Relaxed crystal structures

Mg2PtZn (Fm-3m), relaxed in r2SCAN:
{"group": "Fm-3m", "cell": {"a": 6.361}, "sites": [["Pt", "4a", 0, 0, 0], ["Zn", "4b", 0.5, 0.5, 0.5], ["Mg", "8c", 0.25, 0.25, 0.25]]}

ScPt (P213), relaxed in r2SCAN:
{"group": "P2_13", "cell": {"a": 5.277}, "sites": [["Pt", "4a", 0.1731, 0.1731, 0.1731], ["Sc", "4a", 0.8335, 0.8335, 0.8335]]}

PdAl (P213), relaxed in r2SCAN:
{"group": "P2_13", "cell": {"a": 4.865}, "sites": [["Pd", "4a", 0.1478, 0.1478, 0.1478], ["Al", "4a", 0.8445, 0.8445, 0.8445]]}

MgPt2Si (P21), relaxed in r2SCAN:
{"group": "P2_1", "cell": {"a": 5.349, "b": 5.149, "c": 4.573, "beta": 77.09}, "sites": [["Pt", "2a", 0.1256, 0.155, 0.9482], ["Pt", "2a", 0.4035, 0.9216, 0.3724], ["Mg", "2a", 0.8568, 0.9342, 0.5494], ["Si", "2a", 0.6759, 0.2389, 0.0903]]}

IrPt3Al3Si (R3), no spin, relaxed in r2SCAN:
{"group": "R3", "cell": {"a": 6.92, "c": 8.228}, "sites": [["Ir", "3a", 0, 0, 0.155], ["Pt", "9b", 0.0686, 0.622, 0.3004], ["Si", "3a", 0, 0, 0.8578], ["Al", "9b", 0.2647, 0.0455, 0.3921]]}

RhPt3Al3Si (R3), relaxed in r2SCAN:
{"group": "R3", "cell": {"a": 6.885, "c": 8.257}, "sites": [["Rh", "3a", 0, 0, 0.154], ["Pt", "9b", 0.0679, 0.625, 0.2993], ["Si", "3a", 0, 0, 0.8587], ["Al", "9b", 0.2658, 0.0455, 0.3914]]}

RhPt3Al3Ge (R3), relaxed in PBE:
{"group": "R3", "cell": {"a": 6.966, "c": 8.474}, "sites": [["Rh", "3a", 0, 0, 0.154], ["Pt", "9b", 0.0698, 0.6316, 0.2914], ["Ge", "3a", 0, 0, 0.8555], ["Al", "9b", 0.2662, 0.0456, 0.3879]]}

NiPtAl2 (Fm-3m), relaxed in r2SCAN:
{"group": "Fm-3m", "cell": {"a": 5.949}, "sites": [["Pt", "4a", 0, 0, 0], ["Ni", "4b", 0.5, 0.5, 0.5], ["Al", "8c", 0.25, 0.25, 0.25]]}
